Relaxed crystal structures

Be3SiO5 (Cmc21), relaxed in r2SCAN:
{"group": "Cmc2_1", "cell": {"a": 5.142, "b": 13.841, "c": 4.545}, "sites": [["Be", "4a", 0, 0.0554, 0], ["Be", "8b", 0.2124, 0.1314, 0.5044], ["Si", "4a", 0.5, 0.1632, 0.0034], ["O", "4a", 0, 0.0538, 0.365], ["O", "8b", 0.2463, 0.1141, 0.8551], ["O", "4a", 0.5, 0.1395, 0.3557], ["O", "4a", 0.5, 0.2786, -0.0528]]}

Be3SiO5 (P21), relaxed in r2SCAN:
{"group": "P2_1", "cell": {"a": 4.83, "b": 4.508, "c": 7.447, "beta": 109.05}, "sites": [["Si", "2a", 0.7267, 0, 0.7967], ["Be", "2a", 0.3392, 0.0003, 0.0003], ["Be", "2a", 0.559, -0.0104, 0.3961], ["Be", "2a", 0.1141, 0.0178, 0.5917], ["O", "2a", 0.6723, 0.3574, 0.798], ["O", "2a", 0.3713, 0.3565, 0.0341], ["O", "2a", 0.9399, 0.4339, 0.1917], ["O", "2a", 0.5308, 0.3701, 0.4001], ["O", "2a", 0.1332, 0.3614, 0.5661]]}
